Relaxed structures from a DFT study of gaseous SbHF2; name: difluorohydridoantimony

They can include metastable forms and fragments. An ion may have rearranged or come apart. Learned potentials proposed many of the starting structures.

The neutral form of SbHF2 (2 F, 1 H and 1 Sb atoms, singlet), relaxed in ωB97X-D3(BJ):
4
pbc="F F F"
Sb -0.593 -0.066 -0.441
H 0.882 -0.846 -0.833
F 0.265 1.596 -0.084
F -0.554 -0.684 1.359

The cation of SbHF2 (2 F, 1 H and 1 Sb atoms, charge +1, doublet), relaxed in ωB97X-D3(BJ):
4
pbc="F F F"
Sb 0.515 -0.61 1.247
H 0.04 0.589 -1.393
F 0.741 0.256 -0.861
F -1.297 -0.235 1.007

The anion of SbHF2 (2 F, 1 H and 1 Sb atoms, charge -1, doublet), relaxed in ωB97X-D3(BJ):
4
pbc="F F F"
Sb -0.51 0.202 0.046
H 1.078 -0.42 -0.087
F 0.296 1.817 -1.035
F -0.864 -1.599 1.075
